Relaxed point defects in Li4Cs8SbAs3Ge12 (R3)

Each is one defect in a periodic cell, named by the atoms that it adds and removes. Nearby atoms may have rearranged, and its site needn't be the most stable one. Unless it was free, the lattice is the bulk crystal's, which may come from another functional.

Cs in place of one Sb atom (As6Cs17Ge24Li8Sb, charge +2), relaxed in r2SCAN:
56
Lattice="-6.8045 -11.7858 0 -13.609 0 0 0 -7.8572 -11.1943" pbc="T T T"
Cs -6.733 -15.545 -9.891
Cs -10.077 -9.967 -9.883
Cs -3.582 -9.862 -9.885
Cs -13.576 -15.728 -9.771
Ge -10.178 -13.8 -9.58
Ge -17.004 -13.678 -9.572
Ge -6.878 -7.847 -9.592
Cs -13.63 -7.829 -8.832
Cs -6.814 -11.785 -8.457
Cs -10.409 -17.583 -8.297
Cs -16.83 -17.542 -8.313
Cs -13.6 -12 -8.316
Li -17.113 -13.777 -6.968
Li -10.241 -13.648 -6.977
Li -6.747 -7.876 -6.98
Ge -15.721 -9.173 -6.286
Ge -11.436 -9.009 -6.274
Ge -13.707 -5.37 -6.26
Ge -14.901 -14.953 -6.192
Ge -12.363 -14.978 -6.205
Ge -6.837 -5.369 -6.202
As -19.218 -15.054 -6.092
Ge -8.137 -14.983 -6.119
Ge -17.014 -11.294 -6.104
As -10.251 -11.188 -6.093
As -4.594 -9.064 -6.099
Ge -8.94 -9.044 -6.107
Li -13.632 -7.851 -5.596
Cs -6.789 -11.795 -4.666
Cs -13.541 -11.761 -4.178
Cs -3.374 -5.954 -4.163
Cs -10.231 -5.881 -4.161
Ge -16.899 -9.807 -4.08
Ge -10.272 -9.706 -4.08
Ge -13.695 -4.004 -4.075
Sb -6.802 -3.921 -3.942
Cs -16.995 -13.753 -2.879
Cs -10.212 -13.752 -2.861
Cs -6.798 -7.84 -2.868
Cs -13.614 -7.848 -2.357
Li -10.317 -9.841 -1.427
Li -17 -9.691 -1.436
Li -13.548 -3.993 -1.423
Li -6.833 -3.914 -1.206
Ge -19.194 -11.084 -1.032
Ge -8.012 -11.079 -1.026
Ge -13.597 -1.389 -1.022
As -12.423 -11.066 -0.45
Ge -14.946 -11.031 -0.463
Ge -8.951 -5.223 -0.489
Ge -4.64 -5.106 -0.493
Ge -6.887 -1.419 -0.497
Ge -10.191 -7.396 -0.45
As -16.999 -7.273 -0.423
As -11.448 -5.211 -0.438
Ge -15.735 -5.104 -0.436

Cs in place of one Sb atom (As6Cs17Ge24Li8Sb, charge -2), relaxed in r2SCAN:
56
Lattice="-6.8045 -11.7858 0 -13.609 0 0 0 -7.8572 -11.1943" pbc="T T T"
Cs -10.158 -9.92 -10.2
Cs -6.705 -15.703 -10.054
Cs -3.484 -9.789 -9.913
Cs -13.581 -15.744 -9.763
Ge -10.178 -13.789 -9.606
Ge -6.877 -7.856 -9.623
Ge -16.98 -13.672 -9.542
Cs -13.967 -7.857 -8.85
Cs -13.569 -11.851 -8.423
Cs -10.156 -5.923 -8.432
Cs -10.295 -17.614 -8.339
Cs -6.845 -11.795 -8.238
Li -10.192 -13.644 -6.961
Li -6.756 -7.919 -6.967
Li -17.094 -13.712 -6.918
Ge -11.385 -9.204 -6.822
Ge -13.474 -5.323 -6.518
Ge -14.888 -14.967 -6.225
Ge -12.347 -14.976 -6.238
Ge -15.678 -9.027 -6.155
Ge -6.823 -5.382 -6.225
Ge -8.112 -15.07 -6.095
Ge -16.918 -11.223 -6.062
Ge -8.983 -9.01 -6.089
As -19.211 -14.914 -5.967
As -10.18 -11.219 -5.969
As -4.597 -9.065 -5.983
Li -13.358 -7.828 -5.645
Cs -6.779 -11.76 -4.252
Cs -13.569 -11.776 -4.239
Ge -10.63 -9.467 -4.241
Cs -10.193 -5.811 -4.204
Cs -3.375 -5.969 -4.133
Ge -13.676 -4.228 -4.107
Ge -16.887 -9.814 -3.969
Sb -6.773 -3.92 -3.961
Cs -17.224 -13.594 -2.878
Cs -9.974 -13.625 -2.86
Cs -6.892 -8.12 -2.895
Cs -13.694 -7.865 -2.369
Li -10.228 -9.883 -1.46
Li -13.554 -3.832 -1.397
Li -17.185 -9.781 -1.342
Li -6.819 -3.944 -1.181
Ge -8.111 -11.05 -0.88
Ge -13.643 -1.419 -0.842
Ge -19.216 -11.042 -0.726
As -12.404 -11.059 -0.475
Ge -14.942 -11.034 -0.506
Ge -8.941 -5.299 -0.528
As -11.449 -5.213 -0.48
Ge -4.589 -5.088 -0.465
Ge -6.866 -1.423 -0.53
Ge -10.237 -7.446 -0.44
As -16.976 -7.284 -0.383
Ge -15.677 -5.111 -0.396

Cs in place of one Sb atom (As6Cs17Ge24Li8Sb, charge -4), loosely relaxed in r2SCAN:
56
Lattice="-6.8045 -11.7858 0 -13.609 0 0 0 -7.8572 -11.1943" pbc="T T T"
Cs -10.148 -9.916 -10.39
Cs -3.412 -9.79 -9.931
Cs -13.547 -15.773 -9.831
Cs -6.623 -15.667 -9.779
Ge -6.864 -7.851 -9.672
Ge -10.184 -13.796 -9.614
Ge -16.916 -13.702 -9.564
Cs -13.845 -7.761 -8.689
Cs -13.537 -11.883 -8.412
Cs -10.166 -5.994 -8.39
Cs -3.45 -5.882 -8.28
Cs -6.845 -11.764 -8.183
Li -17.19 -13.909 -6.979
Ge -11.219 -9.405 -7.009
Li -6.699 -7.936 -6.966
Li -10.074 -13.831 -6.91
Ge -14.88 -14.981 -6.292
Ge -12.339 -14.983 -6.263
Ge -6.838 -5.408 -6.273
Ge -8.017 -15.389 -6.237
Ge -15.544 -9.256 -6.19
Ge -17.06 -11.406 -6.128
As -4.459 -9.091 -6.137
Ge -8.929 -8.982 -6.083
As -10.037 -11.324 -5.969
As -19.376 -14.256 -5.852
Ge -13.668 -5.826 -5.939
Li -13.129 -8.246 -5.637
Ge -10.679 -9.504 -4.353
Cs -13.562 -11.862 -4.254
Cs -10.292 -5.727 -4.302
Cs -3.403 -6.022 -4.164
Cs -6.835 -11.416 -4.103
Ge -16.844 -9.902 -4.086
Ge -13.632 -4.062 -4.125
Sb -6.801 -3.952 -4.008
Cs -17.379 -13.559 -2.992
Cs -9.814 -13.63 -2.971
Cs -6.956 -7.942 -2.762
Cs -13.747 -7.699 -2.508
Li -10.263 -9.862 -1.523
Li -13.599 -3.706 -1.49
Li -17.192 -9.768 -1.449
Li -6.813 -3.947 -1.207
Ge -13.658 -1.283 -0.782
Ge -14.917 -11.013 -0.567
Ge -19.249 -10.903 -0.6
Ge -8.173 -10.939 -0.635
Ge -6.852 -1.422 -0.574
As -12.385 -11.064 -0.531
Ge -10.245 -7.459 -0.451
Ge -8.926 -5.334 -0.534
As -11.445 -5.209 -0.51
As -16.98 -7.283 -0.433
Ge -15.672 -5.117 -0.443
Ge -4.59 -5.079 -0.437

Cs in place of one Sb atom (As6Cs17Ge24Li8Sb, charge +1, atomic moments summing to 0.3 μB), relaxed in r2SCAN:
56
Lattice="-6.8045 -11.7858 0 -13.609 0 0 0 -7.8572 -11.1943" pbc="T T T"
Cs -6.723 -15.574 -9.919
Cs -10.123 -9.936 -9.91
Cs -3.55 -9.859 -9.906
Cs -13.57 -15.732 -9.761
Ge -10.185 -13.795 -9.583
Ge -16.988 -13.686 -9.566
Ge -6.883 -7.843 -9.595
Cs -13.588 -7.861 -8.904
Cs -16.873 -17.557 -8.363
Cs -13.597 -11.958 -8.362
Cs -6.815 -11.785 -8.396
Cs -10.381 -17.597 -8.316
Li -17.117 -13.767 -6.957
Li -10.233 -13.652 -6.97
Li -6.745 -7.882 -6.975
Ge -15.723 -9.157 -6.377
Ge -13.678 -5.367 -6.371
Ge -11.441 -9.03 -6.315
Ge -14.905 -14.951 -6.196
Ge -12.367 -14.975 -6.208
Ge -6.841 -5.367 -6.207
As -19.221 -15.045 -6.07
Ge -8.135 -14.999 -6.104
Ge -16.997 -11.284 -6.082
As -10.236 -11.195 -6.069
As -4.589 -9.067 -6.077
Ge -8.943 -9.045 -6.096
Li -13.645 -7.84 -5.633
Cs -6.766 -11.801 -4.548
Cs -13.538 -11.773 -4.188
Cs -3.376 -5.951 -4.164
Cs -10.22 -5.871 -4.172
Ge -16.797 -9.75 -4.099
Ge -10.314 -9.673 -4.089
Ge -13.697 -4.124 -4.103
Sb -6.804 -3.92 -3.941
Cs -17.096 -13.679 -2.842
Cs -10.157 -13.743 -2.845
Cs -6.793 -7.9 -2.849
Cs -13.604 -7.856 -2.364
Li -10.297 -9.85 -1.428
Li -17.056 -9.723 -1.432
Li -13.554 -3.938 -1.427
Li -6.82 -3.922 -1.196
Ge -8.034 -11.094 -1.004
Ge -19.232 -10.985 -0.919
Ge -13.695 -1.417 -0.927
As -12.422 -11.071 -0.454
Ge -14.947 -11.028 -0.473
Ge -10.198 -7.393 -0.452
Ge -8.947 -5.226 -0.485
Ge -4.614 -5.112 -0.489
Ge -6.891 -1.422 -0.494
As -16.985 -7.288 -0.413
As -11.446 -5.2 -0.449
Ge -15.706 -5.126 -0.428

Cs in place of one Sb atom (As6Cs17Ge24Li8Sb, charge -1, atomic moments summing to 0.3 μB), relaxed in r2SCAN:
56
Lattice="-6.8045 -11.7858 0 -13.609 0 0 0 -7.8572 -11.1943" pbc="T T T"
Cs -10.129 -9.946 -10.245
Cs -6.729 -15.684 -9.963
Cs -3.486 -9.812 -9.91
Cs -13.609 -15.718 -9.778
Ge -10.198 -13.808 -9.623
Ge -17.005 -13.677 -9.56
Ge -6.862 -7.84 -9.62
Cs -14.018 -7.759 -8.788
Cs -16.948 -17.662 -8.433
Cs -10.368 -17.576 -8.385
Cs -13.558 -11.861 -8.439
Cs -6.875 -11.773 -8.289
Li -10.207 -13.651 -6.978
Li -6.718 -7.912 -6.971
Li -17.104 -13.72 -6.944
Ge -11.312 -9.181 -6.94
Ge -13.512 -5.358 -6.339
Ge -14.906 -14.958 -6.206
Ge -12.368 -14.972 -6.247
Ge -6.838 -5.372 -6.237
Ge -8.122 -15.062 -6.089
Ge -16.94 -11.234 -6.067
Ge -8.949 -9.031 -6.096
As -19.219 -14.93 -5.988
As -10.185 -11.202 -6.016
Ge -15.587 -9.111 -6.014
As -4.497 -9.005 -6.044
Li -13.212 -7.918 -5.641
Cs -6.786 -11.773 -4.272
Ge -10.684 -9.432 -4.315
Cs -13.551 -11.812 -4.217
Cs -3.354 -5.963 -4.15
Cs -10.188 -5.808 -4.192
Ge -13.679 -4.117 -4.057
Ge -16.943 -9.842 -3.963
Sb -6.77 -3.934 -3.962
Cs -17.159 -13.642 -2.884
Cs -6.894 -8.071 -2.851
Cs -10.024 -13.643 -2.824
Cs -13.703 -7.858 -2.378
Li -10.236 -9.886 -1.514
Li -13.545 -3.865 -1.396
Li -17.15 -9.783 -1.328
Li -6.841 -3.932 -1.196
Ge -8.133 -11.055 -0.855
Ge -19.238 -11.078 -0.698
Ge -13.615 -1.421 -0.743
As -12.391 -11.053 -0.481
Ge -14.924 -11.024 -0.503
Ge -10.23 -7.459 -0.465
Ge -8.939 -5.307 -0.528
As -11.444 -5.233 -0.509
Ge -4.633 -5.098 -0.474
Ge -6.857 -1.414 -0.519
As -17.012 -7.28 -0.41
Ge -15.719 -5.123 -0.427

Cs in place of one Sb atom (As6Cs17Ge24Li8Sb, charge -3, atomic moments summing to 0.3 μB), loosely relaxed in r2SCAN:
56
Lattice="-6.8045 -11.7858 0 -13.609 0 0 0 -7.8572 -11.1943" pbc="T T T"
Cs -10.12 -9.931 -10.367
Cs -3.433 -9.788 -9.933
Cs -13.558 -15.767 -9.843
Cs -6.643 -15.661 -9.739
Ge -6.862 -7.839 -9.674
Ge -10.191 -13.8 -9.617
Ge -16.938 -13.71 -9.578
Cs -13.916 -7.737 -8.651
Cs -13.59 -11.907 -8.441
Cs -10.168 -5.921 -8.425
Cs -3.48 -5.844 -8.307
Cs -6.824 -11.77 -8.222
Li -17.198 -13.903 -6.985
Ge -11.253 -9.39 -7.009
Li -6.673 -7.937 -6.975
Li -10.064 -13.839 -6.923
Ge -14.897 -14.983 -6.279
Ge -12.356 -14.99 -6.267
Ge -6.819 -5.394 -6.267
Ge -8.024 -15.384 -6.215
As -4.433 -9.082 -6.157
Ge -17.057 -11.408 -6.134
Ge -15.532 -9.26 -6.13
Ge -8.937 -9.037 -6.121
As -10.017 -11.3 -5.987
As -19.383 -14.232 -5.864
Ge -13.648 -5.804 -5.923
Li -13.133 -8.23 -5.625
Ge -10.685 -9.496 -4.366
Cs -13.558 -11.861 -4.255
Cs -10.274 -5.767 -4.313
Cs -3.391 -6.026 -4.184
Cs -6.793 -11.376 -4.107
Ge -16.869 -9.921 -4.082
Ge -13.588 -4.034 -4.123
Sb -6.804 -3.942 -3.997
Cs -17.323 -13.619 -3.006
Cs -9.854 -13.688 -2.935
Cs -6.932 -7.902 -2.678
Cs -13.743 -7.7 -2.503
Li -10.249 -9.866 -1.555
Li -17.175 -9.781 -1.458
Li -13.594 -3.742 -1.5
Li -6.83 -3.934 -1.205
Ge -8.165 -10.953 -0.65
Ge -13.626 -1.29 -0.732
Ge -14.909 -11.014 -0.575
Ge -6.847 -1.417 -0.569
As -12.379 -11.061 -0.534
Ge -19.223 -10.963 -0.528
Ge -10.242 -7.46 -0.457
As -16.987 -7.272 -0.468
Ge -8.941 -5.321 -0.536
As -11.451 -5.221 -0.512
Ge -15.701 -5.109 -0.459
Ge -4.617 -5.092 -0.445

Cs in place of one As atom (As5Cs17Ge24Li8Sb2, charge +2), loosely relaxed in r2SCAN:
56
Lattice="-6.8045 -11.7858 0 -13.609 0 0 0 -7.8572 -11.1943" pbc="T T T"
Cs -13.616 -15.805 -9.956
Cs -6.698 -15.728 -9.881
Cs -10.202 -9.686 -9.936
Cs -3.438 -9.962 -9.802
Ge -17.009 -13.767 -9.635
Ge -6.848 -7.907 -9.58
Ge -10.109 -13.319 -9.526
Sb -13.614 -7.879 -9.54
Cs -13.824 -11.86 -8.671
Cs -3.537 -6.373 -8.508
Cs -17.022 -17.595 -8.403
Cs -6.681 -11.811 -8.425
Li -9.85 -15.131 -7.658
Li -17.04 -13.783 -6.987
Li -6.706 -7.947 -6.955
Li -13.68 -7.653 -6.775
Ge -12.258 -15.486 -6.569
Ge -14.725 -14.904 -6.371
Ge -0.423 -5.073 -6.247
As -19.238 -14.951 -6.091
Cs -10.945 -12.306 -6.097
Ge -16.929 -11.332 -6.056
Ge -15.67 -9.166 -6.065
As -4.576 -9.162 -6.122
Ge -7.115 -5.521 -6.104
Ge -8.951 -8.804 -5.97
Ge -8.061 -14.452 -5.877
Ge -11.37 -8.63 -5.89
Cs -6.654 -11.586 -4.159
Cs -3.376 -6.017 -4.242
Cs -10.221 -5.476 -4.073
Sb -6.562 -3.759 -4.103
Ge -17.001 -9.821 -4.015
Ge -13.697 -3.901 -4.031
Cs -13.837 -11.651 -3.905
Ge -10.155 -9.392 -3.929
Cs -17.114 -13.664 -2.751
Cs -6.781 -7.768 -2.735
Cs -13.611 -7.722 -2.739
Cs -3.304 -2.08 -2.499
Li -17.032 -9.764 -1.376
Li -13.556 -3.954 -1.382
Li -10.296 -9.759 -1.266
Li -6.833 -3.923 -1.331
Ge -19.201 -11.023 -0.611
Ge -8.117 -11.045 -0.603
Ge -13.633 -1.438 -0.64
As -12.416 -11.125 -0.467
As -17.024 -7.308 -0.518
Ge -15.769 -5.163 -0.518
Ge -8.945 -5.191 -0.533
Ge -4.682 -5.152 -0.506
Ge -6.883 -1.482 -0.46
Ge -14.931 -11.059 -0.407
As -11.46 -5.232 -0.428
Ge -10.153 -7.345 -0.101

Cs in place of one As atom (As5Cs17Ge24Li8Sb2, charge -2), loosely relaxed in r2SCAN:
56
Lattice="-6.8045 -11.7858 0 -13.609 0 0 0 -7.8572 -11.1943" pbc="T T T"
Cs -13.599 -15.708 -9.891
Cs -6.703 -15.654 -9.808
Cs -3.379 -9.894 -9.826
Cs -10.177 -9.658 -9.804
Ge -16.971 -13.683 -9.601
Ge -6.854 -7.807 -9.556
Ge -10.03 -13.309 -9.526
Sb -13.596 -7.796 -9.541
Cs -3.519 -6.273 -8.471
Cs -13.633 -11.694 -8.389
Cs -6.73 -11.641 -8.351
Cs -10.199 -5.975 -8.164
Li -10.047 -15.013 -7.568
Li -17.097 -13.761 -6.963
Li -6.893 -7.892 -6.855
Li -13.539 -7.745 -6.73
Ge -14.891 -15.016 -6.288
Ge -12.354 -14.883 -6.331
Ge -6.807 -5.408 -6.303
As -19.151 -15.131 -6.082
Cs -10.477 -12.142 -6.142
Ge -16.975 -11.283 -6.077
Ge -15.699 -9.126 -6.146
Ge -8.949 -9.116 -6.095
As -4.622 -9.099 -6.084
Ge -13.968 -5.237 -6.14
Ge -7.986 -14.555 -6.019
Ge -11.47 -8.861 -6.013
Cs -6.718 -11.614 -4.233
Cs -3.4 -5.97 -4.196
Cs -10.174 -5.92 -4.234
Cs -13.61 -11.716 -4.116
Ge -16.937 -9.797 -4.035
Ge -13.697 -3.885 -4.025
Sb -6.735 -3.916 -4.036
Ge -10.191 -9.542 -3.919
Cs -13.368 -7.806 -2.887
Cs -7.011 -7.849 -2.882
Cs -10.246 -2.039 -2.815
Cs -3.395 -1.867 -2.652
Li -10.291 -9.703 -1.452
Li -17.026 -9.717 -1.39
Li -13.535 -3.926 -1.364
Li -6.82 -3.88 -1.263
Ge -19.208 -11.005 -0.656
Ge -8.132 -10.984 -0.635
Ge -8.91 -5.249 -0.589
Ge -13.672 -1.403 -0.618
As -12.372 -11.081 -0.456
Ge -14.888 -11.005 -0.459
As -17.035 -7.264 -0.461
Ge -15.726 -5.123 -0.494
Ge -4.64 -5.079 -0.488
As -11.416 -5.179 -0.416
Ge -6.86 -1.423 -0.428
Ge -10.183 -7.348 -0.142

Cs in place of one As atom (As5Cs17Ge24Li8Sb2, charge +1, atomic moments summing to 0.3 μB), loosely relaxed in r2SCAN:
56
Lattice="-6.8045 -11.7858 0 -13.609 0 0 0 -7.8572 -11.1943" pbc="T T T"
Cs -13.623 -15.782 -9.952
Cs -6.688 -15.709 -9.879
Cs -10.208 -9.665 -9.902
Cs -3.425 -9.949 -9.809
Ge -16.998 -13.744 -9.632
Ge -6.855 -7.887 -9.567
Ge -10.098 -13.297 -9.518
Sb -13.614 -7.851 -9.533
Cs -13.78 -11.796 -8.604
Cs -3.541 -6.357 -8.5
Cs -6.708 -11.765 -8.392
Cs -17.032 -17.636 -8.34
Li -9.865 -15.101 -7.638
Li -17.048 -13.774 -6.983
Li -6.785 -7.974 -6.92
Li -13.633 -7.656 -6.75
Ge -12.265 -15.441 -6.55
Ge -14.738 -14.902 -6.366
Ge -0.449 -5.074 -6.259
As -19.223 -14.986 -6.09
Cs -10.901 -12.285 -6.092
Ge -16.934 -11.312 -6.062
Ge -15.686 -9.14 -6.091
As -4.596 -9.145 -6.109
Ge -7.089 -5.51 -6.113
Ge -9.012 -8.922 -5.973
Ge -11.424 -8.795 -6.041
Ge -8.041 -14.443 -5.884
Cs -3.387 -6.004 -4.223
Cs -6.658 -11.58 -4.148
Cs -10.245 -5.672 -4.108
Sb -6.588 -3.756 -4.094
Ge -16.991 -9.808 -4.02
Ge -13.698 -3.918 -4.036
Cs -13.786 -11.616 -3.926
Ge -10.134 -9.594 -3.937
Cs -17.086 -13.721 -2.775
Cs -6.854 -7.786 -2.765
Cs -13.52 -7.748 -2.801
Cs -3.314 -1.985 -2.529
Li -17.027 -9.75 -1.38
Li -13.551 -3.939 -1.378
Li -10.29 -9.728 -1.328
Li -6.833 -3.91 -1.319
Ge -19.199 -11.011 -0.609
Ge -8.118 -11.012 -0.602
Ge -13.645 -1.416 -0.63
As -17.019 -7.288 -0.514
Ge -8.942 -5.194 -0.536
Ge -15.758 -5.143 -0.516
Ge -4.672 -5.129 -0.505
Ge -6.873 -1.464 -0.451
As -12.408 -11.105 -0.445
Ge -14.926 -11.05 -0.41
As -11.454 -5.228 -0.421
Ge -10.147 -7.342 -0.07

Cs in place of one As atom (As5Cs17Ge24Li8Sb2, charge -1, atomic moments summing to 0.3 μB), loosely relaxed in r2SCAN:
56
Lattice="-6.8045 -11.7858 0 -13.609 0 0 0 -7.8572 -11.1943" pbc="T T T"
Cs -13.605 -15.73 -9.892
Cs -6.684 -15.667 -9.82
Cs -3.387 -9.901 -9.82
Cs -10.171 -9.651 -9.815
Ge -16.975 -13.703 -9.603
Ge -6.852 -7.816 -9.568
Ge -10.053 -13.292 -9.545
Sb -13.601 -7.818 -9.539
Cs -3.531 -6.287 -8.459
Cs -13.675 -11.737 -8.424
Cs -6.72 -11.636 -8.346
Cs -10.189 -5.97 -8.174
Li -10.013 -15.011 -7.598
Li -17.093 -13.762 -6.962
Li -6.869 -7.903 -6.873
Li -13.567 -7.736 -6.733
Ge -12.339 -14.949 -6.367
Ge -14.874 -14.997 -6.295
Ge -6.839 -5.419 -6.274
Ge -13.985 -5.207 -6.161
As -19.158 -15.113 -6.086
Cs -10.527 -12.135 -6.15
Ge -16.978 -11.285 -6.078
Ge -8.931 -9.164 -6.103
Ge -15.697 -9.132 -6.139
As -4.619 -9.102 -6.083
Ge -7.985 -14.542 -6.01
Ge -11.467 -8.816 -5.957
Cs -6.696 -11.606 -4.213
Cs -3.403 -5.972 -4.222
Cs -10.167 -5.832 -4.213
Cs -13.653 -11.715 -4.093
Ge -16.94 -9.799 -4.032
Ge -13.694 -3.889 -4.029
Sb -6.709 -3.885 -4.043
Ge -10.196 -9.481 -3.945
Cs -13.455 -7.809 -2.858
Cs -6.95 -7.829 -2.88
Cs -10.246 -2 -2.803
Cs -3.367 -1.936 -2.621
Li -17.023 -9.723 -1.39
Li -10.283 -9.705 -1.416
Li -13.535 -3.927 -1.369
Li -6.821 -3.882 -1.271
Ge -19.203 -11.001 -0.643
Ge -8.126 -10.994 -0.618
Ge -8.911 -5.242 -0.584
Ge -13.651 -1.402 -0.631
As -12.376 -11.077 -0.461
Ge -14.891 -11.011 -0.465
As -17.009 -7.258 -0.481
Ge -15.732 -5.116 -0.493
Ge -4.651 -5.094 -0.481
As -11.42 -5.204 -0.445
Ge -6.855 -1.426 -0.44
Ge -10.165 -7.348 -0.092

Li in place of one Ge atom (As6Cs16Ge23Li9Sb2, charge +1), relaxed in r2SCAN:
56
Lattice="-6.8045 -11.7858 0 -13.609 0 0 0 -7.8572 -11.1943" pbc="T T T"
Cs -13.755 -15.842 -10.065
Cs -3.34 -9.812 -9.904
Cs -6.754 -15.716 -9.775
Cs -10.206 -9.864 -9.775
Ge -17.037 -13.709 -9.629
Sb -13.591 -7.852 -9.592
Ge -6.854 -7.9 -9.634
Ge -10.541 -14.079 -9.373
Cs -6.531 -11.632 -8.466
Cs -17.052 -17.685 -8.432
Cs -13.691 -11.748 -8.432
Cs -3.42 -6.072 -8.434
Li -9.406 -13.164 -7.27
Li -17.118 -13.786 -7.009
Li -6.75 -7.892 -7
Li -13.644 -7.849 -6.839
Ge -14.804 -14.988 -6.405
Li -11.988 -14.824 -6.414
Ge -7.058 -5.337 -6.316
As -19.341 -14.958 -6.112
Ge -16.989 -11.309 -6.107
Ge -15.719 -9.157 -6.062
Ge -8.944 -9.135 -6.117
As -4.614 -9.112 -6.073
Ge -8.272 -15.097 -5.988
As -10.385 -11.234 -5.972
Ge -11.452 -8.97 -6.047
Ge -13.656 -5.386 -6.042
Cs -6.768 -11.79 -4.316
Cs -13.586 -11.688 -4.111
Cs -3.26 -6.09 -4.1
Sb -6.452 -3.831 -4.11
Ge -17.002 -9.897 -4.008
Ge -10.145 -9.729 -3.976
Cs -10.233 -5.834 -4.049
Ge -13.649 -3.898 -3.98
Cs -16.996 -13.73 -2.813
Cs -13.565 -7.874 -2.776
Cs -6.758 -7.859 -2.778
Cs -10.132 -13.695 -2.727
Li -16.999 -9.741 -1.381
Li -6.981 -4.04 -1.367
Li -10.315 -9.86 -1.345
Li -13.569 -3.971 -1.335
Ge -19.15 -11.045 -0.675
Ge -8.072 -11.025 -0.671
Ge -13.612 -1.438 -0.68
As -12.428 -11.156 -0.521
Ge -14.945 -11.138 -0.507
As -17.065 -7.284 -0.49
Ge -15.799 -5.127 -0.509
Ge -4.713 -5.112 -0.526
Ge -6.867 -1.534 -0.495
Ge -10.225 -7.398 -0.381
As -11.5 -5.223 -0.29
Ge -9.012 -5.23 -0.007

Li in place of one Ge atom (As6Cs16Ge23Li9Sb2, charge +3), relaxed in r2SCAN:
56
Lattice="-6.8045 -11.7858 0 -13.609 0 0 0 -7.8572 -11.1943" pbc="T T T"
Cs -13.708 -15.745 -9.985
Cs -10.191 -9.946 -9.914
Cs -6.739 -15.779 -9.791
Cs -3.398 -9.877 -9.819
Ge -10.168 -13.842 -9.736
Ge -16.979 -13.766 -9.553
Ge -6.848 -7.9 -9.596
Sb -13.63 -7.916 -9.432
Cs -10.55 -17.515 -8.802
Cs -13.652 -12.001 -8.486
Cs -6.719 -11.907 -8.47
Cs -16.957 -17.683 -8.43
Li -10.226 -14.195 -7.176
Li -6.296 -7.935 -7.038
Li -1.707 -7.207 -7.007
Li -17.129 -13.829 -6.945
Li -12.94 -8.217 -6.706
Ge -12.44 -15.156 -6.321
As -19.299 -15.163 -6.179
Ge -14.961 -15.092 -6.202
As -3.983 -8.838 -6.192
Ge -6.993 -5.555 -6.216
Ge -8.175 -15.342 -6.126
Ge -16.929 -11.27 -6.119
Ge -15.166 -9.536 -5.888
As -10.796 -9.226 -5.894
Ge -13.495 -5.636 -5.893
Ge -8.435 -8.935 -5.821
Cs -6.497 -11.914 -4.162
Cs -10.223 -5.697 -4.135
Cs -13.451 -12.008 -4.033
Ge -16.811 -9.848 -4.006
Cs -3.344 -5.943 -4.016
Ge -13.656 -3.976 -4.011
Sb -6.749 -4.045 -3.986
Ge -9.744 -9.624 -3.795
Cs -13.528 -7.938 -2.716
Cs -10.129 -1.994 -2.744
Cs -6.553 -7.846 -2.593
Cs -3.307 -2.116 -2.636
Li -13.563 -3.997 -1.357
Li -16.978 -9.768 -1.343
Li -6.773 -3.967 -1.252
Li -10.286 -9.95 -1.245
Ge -10.13 -7.405 -0.67
Ge -8.026 -11.07 -0.575
As -11.429 -5.261 -0.58
Ge -8.909 -5.231 -0.569
As -12.412 -11.188 -0.501
Ge -19.123 -11.1 -0.494
Ge -14.919 -11.139 -0.481
Ge -13.61 -1.496 -0.533
As -17.006 -7.321 -0.431
Ge -15.746 -5.164 -0.432
Ge -4.653 -5.16 -0.412
Ge -6.859 -1.546 -0.424

Li in place of one Ge atom (As6Cs16Ge23Li9Sb2, charge -3), loosely relaxed in r2SCAN:
56
Lattice="-6.8045 -11.7858 0 -13.609 0 0 0 -7.8572 -11.1943" pbc="T T T"
Cs -13.526 -15.728 -9.933
Cs -10.297 -9.933 -9.934
Cs -3.286 -9.842 -9.872
Ge -16.934 -13.729 -9.561
Ge -6.87 -7.853 -9.644
Ge -10.189 -13.809 -9.547
Sb -13.566 -7.73 -9.512
Cs -6.699 -15.705 -9.442
Cs -13.563 -11.675 -8.47
Cs -17.094 -17.633 -8.363
Cs -10.048 -17.633 -8.359
Cs -6.814 -11.848 -8.364
Li -17.193 -13.784 -6.954
Li -6.766 -7.885 -6.986
Li -10.103 -13.685 -6.928
Li -13.644 -7.416 -6.795
Ge -6.811 -5.342 -6.358
Ge -12.336 -14.951 -6.293
Ge -14.879 -14.921 -6.297
Ge -16.93 -11.214 -6.185
As -10.281 -11.129 -6.136
Ge -15.646 -9.043 -6.132
Ge -11.568 -8.954 -6.099
Ge -9.035 -8.956 -6.131
As -4.559 -9.026 -6.12
As -19.206 -14.874 -5.956
Ge -8.132 -14.919 -5.959
Ge -13.654 -5.193 -5.381
Cs -6.787 -11.589 -4.469
Cs -13.535 -11.779 -4.26
Cs -10.208 -5.86 -4.253
Cs -3.329 -5.919 -4.221
Ge -16.932 -9.815 -4.066
Ge -10.232 -9.729 -4.043
Sb -6.795 -3.971 -4.035
Li -13.573 -3.229 -3.727
Cs -17.043 -13.765 -2.888
Cs -13.57 -7.855 -2.774
Cs -3.381 -1.984 -2.806
Cs -6.789 -8 -2.573
Li -17.176 -9.868 -1.413
Li -10.122 -9.935 -1.38
Li -6.806 -3.955 -1.254
Ge -13.646 -1.793 -1.342
Li -13.536 -4.215 -1.063
Ge -19.181 -11.445 -0.777
Ge -8.061 -11.42 -0.73
As -11.349 -5.315 -0.652
Ge -14.942 -11.061 -0.54
As -12.415 -11.076 -0.516
Ge -15.759 -5.259 -0.543
Ge -6.863 -1.454 -0.516
Ge -10.072 -7.467 -0.378
As -17.101 -7.394 -0.368
Ge -8.864 -5.268 -0.391
Ge -4.655 -5.168 -0.419
